Relaxed structures from a DFT study of one H2O molecule on free-standing pristine monolayer InSe

They can include metastable forms, forms that only their symmetry keeps from distorting, and reference structures, such as a clean host or a free molecule. Many lattices were held, and may come from another functional. Learned potentials proposed many of the starting structures, and made any amorphous part.

A sheet (2 H, 32 In, 1 O and 32 Se atoms), relaxed in r2SCAN+rVV10:
67
Lattice="16.0413 0 0 -8.0206 13.8922 0 0 0 19" pbc="T T F"
Se 2.012 1.146 5.486
Se 6.022 1.152 5.476
Se 10.03 1.154 5.475
Se 14.037 1.155 5.463
Se 0.005 4.632 5.468
Se 4.017 4.628 5.472
Se 8.027 4.627 5.477
Se 12.036 4.628 5.475
Se -2.002 8.104 5.478
Se 2.01 8.101 5.476
Se 6.021 8.1 5.473
Se 10.034 8.101 5.477
Se -4.008 11.575 5.484
Se 0.001 11.574 5.478
Se 4.012 11.571 5.469
Se 8.033 11.575 5.485
In 0 2.314 6.751
In 4.019 2.313 6.763
In 8.026 2.311 6.768
In 12.037 2.312 6.764
In -1.999 5.787 6.764
In 2.011 5.784 6.764
In 6.022 5.785 6.766
In 10.032 5.786 6.769
In -4.006 9.26 6.776
In 0.004 9.259 6.769
In 4.017 9.257 6.765
In 8.026 9.255 6.765
In -6.007 12.728 6.792
In -2.002 12.731 6.775
In 2.009 12.73 6.765
In 6.017 12.733 6.754
In -0.009 2.321 9.53
In 4.036 2.321 9.542
In 12.035 2.312 9.546
In -1.999 5.788 9.545
In 2.013 5.782 9.545
In 6.025 5.784 9.548
In 8.028 9.239 9.545
In 4.018 9.256 9.546
In 2.008 12.728 9.546
In 6.008 12.735 9.533
In 8.027 2.308 9.55
In 10.035 5.786 9.55
In -3.999 9.268 9.558
In 0.007 9.257 9.55
In -5.99 12.718 9.577
In -2.006 12.72 9.557
Se 2.008 1.172 10.814
Se 6.023 1.151 10.843
Se 10.034 1.151 10.839
Se 14.043 1.152 10.835
Se 0.005 4.626 10.835
Se 4.019 4.629 10.841
Se 8.029 4.626 10.839
Se 12.04 4.626 10.839
Se -1.996 8.098 10.843
Se 2.015 8.097 10.838
Se 6.021 8.097 10.843
Se 10.035 8.1 10.844
Se 0.009 11.571 10.842
Se 4.016 11.572 10.836
Se 8.011 11.567 10.822
Se -3.994 11.568 10.873
H -6.126 13.702 13.235
H -6.908 12.39 13.305
O -6.057 12.786 13.537

A sheet (2 H, 32 In, 1 O and 32 Se atoms), relaxed in r2SCAN+rVV10:
67
Lattice="16.0413 0 0 -8.0206 13.8922 0 0 0 19" pbc="T T F"
Se 2.015 1.172 5.514
Se 6.026 1.17 5.515
Se 10.038 1.172 5.515
Se 14.047 1.16 5.533
Se 0.01 4.64 5.512
Se 4.022 4.641 5.512
Se 8.032 4.641 5.513
Se 12.044 4.639 5.512
Se -1.994 8.115 5.512
Se 2.015 8.115 5.507
Se 6.027 8.112 5.505
Se 10.039 8.114 5.507
Se -4 11.589 5.51
Se 0.012 11.589 5.51
Se 4.034 11.598 5.532
Se 8.022 11.597 5.534
In 0.011 2.328 6.813
In 4.02 2.326 6.807
In 8.032 2.326 6.807
In 12.041 2.328 6.814
In -1.994 5.799 6.804
In 2.015 5.8 6.8
In 6.027 5.8 6.802
In 10.039 5.798 6.801
In -4 9.274 6.801
In 0.012 9.274 6.801
In 4.022 9.27 6.795
In 8.032 9.269 6.796
In -6.001 12.749 6.805
In -1.994 12.745 6.803
In 2.014 12.748 6.804
In 6.028 12.751 6.854
In 0.001 2.328 9.594
In 4.017 2.325 9.589
In 8.034 2.325 9.589
In 12.053 2.327 9.595
In -1.995 5.799 9.586
In 2.013 5.797 9.581
In 6.026 5.796 9.585
In 10.038 5.795 9.582
In -4.002 9.273 9.583
In 0.009 9.273 9.582
In 4.016 9.26 9.573
In 8.033 9.259 9.574
In -1.995 12.745 9.585
In -5.99 12.753 9.585
In 2.002 12.752 9.584
In 6.028 12.766 9.644
Se 2.013 1.17 10.883
Se 6.026 1.168 10.877
Se 10.039 1.169 10.882
Se 14.048 1.19 10.913
Se 0.011 4.647 10.88
Se 4.019 4.643 10.876
Se 8.032 4.642 10.877
Se 12.041 4.646 10.881
Se -1.996 8.117 10.874
Se 2.014 8.113 10.874
Se 6.025 8.116 10.874
Se 10.036 8.111 10.874
Se -3.996 11.586 10.881
Se 0.007 11.586 10.88
Se 4.003 11.574 10.87
Se 8.052 11.572 10.87
H 6.769 12.131 13.436
H 5.241 12.219 13.45
O 6.039 12.761 13.495

A sheet (2 H, 32 In, 1 O and 32 Se atoms), relaxed in r2SCAN+rVV10:
67
Lattice="16.0413 0 0 -8.0206 13.8922 0 0 0 19" pbc="T T F"
Se 0 4.644 6.721
Se -3.884 11.506 6.665
Se 3.885 11.506 6.667
Se 6.024 1.146 6.83
Se 10.017 1.145 6.83
Se 8.021 4.646 6.835
Se 4.019 4.651 6.812
Se 12.022 4.651 6.811
Se -2.001 8.072 6.839
Se 2.001 8.072 6.839
Se 6.012 8.136 6.812
Se 10.029 8.136 6.811
Se 0.001 11.557 6.813
Se 2.033 1.158 6.86
Se 14.01 1.159 6.861
Se 8.022 11.68 7.036
In 4.035 2.345 8.114
In 8.021 2.321 8.115
In 12.007 2.345 8.113
In 0.001 2.369 8.12
In -1.973 5.743 8.103
In 1.973 5.742 8.104
In 6.011 5.82 8.109
In 10.03 5.82 8.11
In 0 9.244 8.113
In -3.993 9.27 8.102
In 3.993 9.27 8.103
In 8.021 9.264 8.124
In -5.714 12.713 8.097
In -1.993 12.709 8.1
In 1.994 12.71 8.102
In 5.717 12.712 8.095
H 8.022 13.205 8.74
O 8.027 13.852 9.487
H 8.022 13.263 10.279
In 4.035 2.345 10.889
In 8.021 2.323 10.892
In 12.007 2.345 10.888
In 0.001 2.382 10.883
In -1.973 5.744 10.896
In 1.975 5.745 10.897
In 6.012 5.82 10.893
In 10.031 5.82 10.894
In 0.001 9.244 10.888
In -3.993 9.27 10.901
In 3.994 9.27 10.901
In 8.021 9.268 10.881
In -5.715 12.708 10.899
In -1.993 12.711 10.901
In 1.993 12.711 10.903
In 5.716 12.709 10.898
Se 8.021 11.685 11.966
Se 2.03 1.157 12.135
Se 14.013 1.157 12.134
Se 6.024 1.146 12.174
Se 10.019 1.147 12.175
Se 8.021 4.648 12.17
Se 4.019 4.651 12.19
Se 12.024 4.651 12.19
Se -2.001 8.073 12.163
Se 2.002 8.073 12.164
Se 6.014 8.137 12.192
Se 10.029 8.137 12.192
Se 0 11.556 12.19
Se 0.001 4.649 12.283
Se -3.886 11.508 12.335
Se 3.887 11.509 12.335

A sheet (2 H, 32 In, 1 O and 32 Se atoms), relaxed in r2SCAN+rVV10:
67
Lattice="16.0413 0 0 -8.0206 13.8922 0 0 0 19" pbc="T T F"
O -6.049 12.71 5.479
H -6.771 12.095 5.666
H -5.244 12.207 5.66
Se 1.991 1.189 8.112
Se 5.997 1.176 8.142
Se 10.011 1.175 8.146
Se 14.025 1.176 8.142
Se 8.006 4.649 8.146
Se 12.019 4.648 8.147
Se -0.014 4.65 8.143
Se 3.997 4.651 8.143
Se -2.018 8.118 8.149
Se 1.992 8.123 8.148
Se -0.012 11.593 8.143
Se 3.992 11.593 8.143
Se 6.002 8.118 8.15
Se 10.013 8.12 8.15
Se -4.01 11.58 8.159
Se 7.989 11.578 8.163
In -0.003 2.331 9.43
In 3.983 2.332 9.43
In 8.003 2.332 9.435
In 12.02 2.331 9.435
In -2.015 5.801 9.441
In 1.991 5.805 9.436
In 5.999 5.801 9.441
In 10.013 5.8 9.44
In -0.013 9.279 9.439
In 3.998 9.279 9.44
In -6.031 12.772 9.395
In -2.006 12.76 9.44
In 1.99 12.752 9.437
In 5.985 12.76 9.441
In -4.02 9.262 9.451
In 8.005 9.262 9.454
In -0.014 2.333 12.211
In 3.994 2.334 12.211
In 8.004 2.333 12.217
In 12.017 2.333 12.217
In -2.017 5.805 12.222
In 1.991 5.805 12.218
In 6 5.805 12.223
In 10.012 5.805 12.222
In -4.024 9.275 12.23
In -0.014 9.28 12.22
In 3.997 9.28 12.222
In 8.007 9.274 12.231
In -6.03 12.757 12.182
In -2.019 12.754 12.22
In 1.99 12.752 12.219
In 5.998 12.754 12.221
Se 1.99 1.168 13.497
Se 5.998 1.178 13.509
Se 10.01 1.176 13.508
Se 14.023 1.178 13.509
Se -0.012 4.646 13.51
Se 3.994 4.646 13.511
Se 8.006 4.647 13.511
Se 12.017 4.647 13.511
Se -2.016 8.12 13.515
Se 1.991 8.121 13.51
Se 5.998 8.12 13.517
Se 10.013 8.117 13.521
Se -4.034 11.601 13.496
Se -0.015 11.595 13.512
Se 3.994 11.595 13.513
Se 8.014 11.601 13.496
